Relaxed structures: Fm-3m Ag(111) on Pcca BiGaO3(100)

14 cells of Ag(111) on 2 of BiGaO3(100), with [1-21] along [010]; the film is strained by +2.9% and −2.2% in the plane and −0.1% along its normal. The learned potential PET-MAD placed the film on the substrate, for up to three pairs of terminations. DFT then relaxed up to 6 Å on each side of the interface, with the rest of the substrate held and the rest of the film rigid, and the same atoms of each slab alone.

The strained slab of Fm-3m Ag(111) alone (Ag70), relaxed in r2SCAN+rVV10:
70
Lattice="5.1431 0 0 0 19.7557 0 0 0 22.4" pbc="T T F"
Ag 0.152 0.874 6.51
Ag 2.725 2.285 6.51
Ag 0.153 3.696 6.51
Ag 2.724 5.107 6.511
Ag 0.152 6.518 6.51
Ag 2.724 7.931 6.51
Ag 0.151 9.342 6.511
Ag 2.723 10.753 6.51
Ag 0.152 12.163 6.511
Ag 2.724 13.574 6.51
Ag 0.152 14.985 6.51
Ag 2.723 16.397 6.51
Ag 0.152 17.808 6.51
Ag 2.724 19.22 6.509
Ag 3.635 0.875 8.864
Ag 1.063 2.286 8.864
Ag 3.635 3.696 8.865
Ag 1.064 5.107 8.864
Ag 3.635 6.519 8.865
Ag 1.064 7.93 8.864
Ag 3.635 9.342 8.864
Ag 1.063 10.753 8.864
Ag 3.635 12.164 8.865
Ag 1.064 13.574 8.864
Ag 3.634 14.986 8.864
Ag 1.063 16.396 8.864
Ag 3.635 17.808 8.864
Ag 1.062 19.219 8.864
Ag 1.981 0.875 11.2
Ag 4.553 2.286 11.2
Ag 1.981 3.698 11.2
Ag 4.553 5.109 11.2
Ag 1.981 6.52 11.2
Ag 4.553 7.931 11.2
Ag 1.981 9.342 11.2
Ag 4.553 10.753 11.2
Ag 1.981 12.164 11.2
Ag 4.553 13.575 11.2
Ag 1.981 14.986 11.2
Ag 4.553 16.398 11.2
Ag 1.981 17.809 11.2
Ag 4.553 19.22 11.2
Ag 0.321 0.875 13.536
Ag 2.893 2.286 13.536
Ag 0.321 3.697 13.536
Ag 2.893 5.108 13.536
Ag 0.321 6.519 13.536
Ag 2.893 7.93 13.536
Ag 0.321 9.341 13.536
Ag 2.893 10.753 13.536
Ag 0.321 12.164 13.536
Ag 2.893 13.575 13.536
Ag 0.321 14.986 13.536
Ag 2.893 16.397 13.536
Ag 0.321 17.808 13.536
Ag 2.893 19.219 13.536
Ag 3.806 0.875 15.891
Ag 1.234 2.286 15.891
Ag 3.806 3.698 15.891
Ag 1.234 5.109 15.891
Ag 3.806 6.52 15.891
Ag 1.234 7.931 15.891
Ag 3.806 9.342 15.891
Ag 1.234 10.753 15.891
Ag 3.806 12.164 15.891
Ag 1.234 13.575 15.891
Ag 3.806 14.986 15.891
Ag 1.234 16.398 15.891
Ag 3.806 17.809 15.891
Ag 1.234 19.22 15.891
